Relaxed surfaces of YIrMg (P-62m)

Miller indices refer to the conventional cell with roughly a = 7.3 Å, c = 3.9 Å. A slab's termination, or an adsorbate's site, needn't be the most stable one. Unless it was free, the lattice is the bulk crystal's, which may come from another functional.

A (0001) slab (9 Ir, 9 Mg and 9 Y atoms), relaxed in r2SCAN with the first 9 atoms held:
27
Lattice="7.2286 0 0 -3.6143 6.2601 0 0 0 25.4638" pbc="T T F"
Mg 1.762 0 11.716
Mg -0.881 1.526 11.716
Ir 3.614 2.087 11.716
Ir 0 4.173 11.716
Mg 2.733 4.734 11.716
Ir 0 0 13.748
Y 4.268 0 13.748
Y 1.48 2.564 13.748
Y -2.134 3.696 13.748
Mg 1.925 0 7.563
Mg -0.963 1.667 7.563
Mg 2.652 4.593 7.563
Ir 3.614 2.087 7.902
Ir 0 4.173 7.902
Ir 0 0 9.451
Y 4.294 0 9.645
Y 1.467 2.541 9.645
Y -2.147 3.719 9.645
Mg 1.76 0 15.777
Mg -0.88 1.524 15.777
Mg 2.734 4.736 15.777
Ir 3.614 2.087 16.007
Ir 0 4.173 16.007
Ir 0 0 17.748
Y 4.412 0 17.741
Y 1.408 2.439 17.741
Y -2.206 3.821 17.741

A (10-11) slab (12 Ir, 12 Mg and 12 Y atoms), relaxed in r2SCAN with the first 14 atoms held:
36
Lattice="7.2286 0 0 3.6143 7.4644 0 0 0 28.6301" pbc="T T F"
Mg 9.962 7.292 11.891
Ir 7.229 6.822 12.196
Y 4.268 2.214 12.764
Ir 7.229 2.214 12.764
Ir 3.614 5.071 13.333
Mg 6.348 4.601 13.638
Y 1.48 0.064 14.161
Mg 1.762 3.321 14.469
Y 8.709 6.579 14.777
Mg 6.348 2.042 15.3
Ir 3.614 1.571 15.606
Y 4.268 4.429 16.174
Ir 7.229 4.429 16.174
Ir 3.614 7.286 16.742
Mg 5.473 6.095 7.702
Y 1.4 2.208 8.163
Mg 2.694 5.116 8.459
Ir 7.328 4.63 8.956
Ir 3.74 7.412 9.305
Y 7.935 7.459 9.456
Ir 3.513 2.821 9.902
Mg 6.272 2.403 10.139
Y 5.11 5.335 10.762
Mg 1.765 1.106 11.078
Y 8.714 4.331 11.364
Mg 6.365 6.814 17.029
Y 1.513 2.305 17.615
Mg 9.004 5.543 17.833
Y 5.142 1.283 18.241
Mg 6.251 4.227 18.781
Ir 3.541 3.869 19.016
Ir 7.22 6.645 19.488
Y 4.325 6.694 19.487
Ir 7.434 2.084 19.971
Mg 2.839 1.548 20.495
Y 8.631 4.464 20.714

A (20-21) slab (15 Ir, 15 Mg and 15 Y atoms), relaxed in r2SCAN with the first 16 atoms held:
45
Lattice="7.2286 0 0 3.6143 10.2617 0 0 0 26.9091" pbc="T T F"
Mg 1.762 1.611 11.819
Ir 3.614 6.105 12.645
Y 5.095 8.697 12.61
Mg 6.348 0.68 13.028
Y 4.268 3.221 13.059
Ir 7.229 3.221 13.059
Mg 6.348 5.763 13.09
Ir 3.614 0.338 13.472
Y 8.709 8.007 13.507
Mg 1.762 4.832 14.299
Y 1.48 1.657 15.09
Ir 3.614 9.326 15.126
Mg 6.348 3.901 15.508
Y 4.268 6.443 15.539
Ir 7.229 6.443 15.539
Mg 6.348 8.984 15.57
Y 5.075 2.284 7.846
Mg 2.603 4.52 7.939
Ir 7.359 10.061 7.925
Mg 9.938 9.486 8.081
Ir 3.425 6.934 8.242
Y 7.87 7.044 8.196
Y 1.556 1.62 8.635
Ir 7.245 4.059 8.665
Mg 5.337 8.664 9.213
Y 5.039 5.474 10.039
Ir 3.621 2.896 10.118
Ir 0.033 0.006 10.526
Mg 9.945 7.719 10.57
Y 7.864 10.239 10.56
Mg 6.359 2.537 10.665
Y 8.691 4.809 10.977
Ir 7.176 7.345 10.952
Y 5.038 0.966 16.027
Ir 3.582 3.547 15.997
Mg 8.963 8.038 16.886
Y 8.757 4.819 17.481
Ir 7.112 2.314 17.594
Y 4.284 9.6 17.873
Ir 7.164 9.791 17.917
Mg 6.362 7.223 18.049
Mg 2.548 1.908 18.177
Ir 3.746 6.683 18.183
Y 5.02 4.208 18.294
Mg 5.353 0.971 19.23
